Relaxed structures: Fm-3m Xe(111) on R-3m KErTe2(0001)

2 cells of Xe(111) on 2 of KErTe2(0001), with [10-1] along [11-20]; the film is strained by +2.3% and +2.3% in the plane and −1.0% along its normal. The learned potential PET-MAD placed the film on the substrate, for up to three pairs of terminations. DFT then relaxed up to 6 Å on each side of the interface, with the rest of the substrate held and the rest of the film rigid, and the same atoms of each slab alone.

The interface (6 Er, 6 K, 12 Te and 12 Xe atoms), relaxed in r2SCAN+rVV10:
36
Lattice="-2.2142 3.8352 0 -6.6427 -3.8352 0 0 0 57.6" pbc="T T F"
K -4.441 -0.012 6.74
Te -6.676 -1.3 8.741
Te -4.392 2.575 8.742
Er -6.66 1.267 10.471
Er -2.201 1.282 10.488
Te -4.428 0 12.207
Te 0 0 12.207
K -6.643 -1.278 14.562
K -2.214 -1.278 14.562
Te -4.428 -2.557 16.916
Te -2.214 1.278 16.916
Er -4.428 0 18.615
Er 0 0 18.615
Te -6.643 -1.278 20.314
Te -2.214 -1.278 20.314
K -4.428 -2.557 22.669
K -2.214 1.278 22.669
Te -4.428 0 25.023
Te 0 0 25.023
Er -6.658 -1.287 26.7
Er -2.196 -1.268 26.744
Te -6.687 1.252 28.413
Te -2.168 1.305 28.441
K -4.419 0.004 30.382
Xe -6.791 -1.386 32.854
Xe -4.448 2.527 33.138
Xe -4.475 -0.057 36.603
Xe -2.221 3.795 36.58
Xe -6.639 1.24 40.116
Xe -2.21 1.24 40.116
Xe -6.639 -1.316 43.614
Xe -4.425 2.519 43.614
Xe -4.455 -0.021 47.184
Xe -2.24 3.814 47.184
Xe -6.635 1.228 50.769
Xe -2.206 1.228 50.769

The slab of R-3m KErTe2(0001) alone (6 Er, 6 K and 12 Te atoms), relaxed in r2SCAN+rVV10:
24
Lattice="-2.2142 3.8352 0 -6.6427 -3.8352 0 0 0 38.4" pbc="T T F"
K -4.441 -0.012 7.328
Te -6.676 -1.3 9.328
Te -4.392 2.575 9.329
Er -6.66 1.267 11.059
Er -2.201 1.282 11.076
Te -4.428 0 12.795
Te 0 0 12.795
K -6.643 -1.278 15.149
K -2.214 -1.278 15.149
Te -4.428 -2.557 17.503
Te -2.214 1.278 17.503
Er -4.428 0 19.203
Er 0 0 19.203
Te -6.643 -1.278 20.902
Te -2.214 -1.278 20.902
K -4.428 -2.557 23.256
K -2.214 1.278 23.256
Te -4.428 0 25.61
Te 0 0 25.61
Er -6.66 -1.289 27.294
Er -4.41 2.567 27.327
Te -4.466 -2.578 29.004
Te -2.175 1.301 29.021
K -4.419 0.006 30.994

The strained slab of Fm-3m Xe(111) alone (12 Xe atoms), relaxed in r2SCAN+rVV10:
12
Lattice="-2.2142 3.8352 0 -6.6427 -3.8352 0 0 0 32" pbc="T T F"
Xe -6.612 -1.303 7.091
Xe -4.401 2.534 7.114
Xe -8.813 -0.016 10.673
Xe -4.396 -0.006 10.689
Xe -6.595 1.263 14.256
Xe -2.167 1.263 14.256
Xe -6.595 -1.294 17.754
Xe -4.381 2.542 17.754
Xe -8.84 0.002 21.324
Xe -4.411 0.002 21.324
Xe -6.591 1.251 24.909
Xe -2.163 1.251 24.909
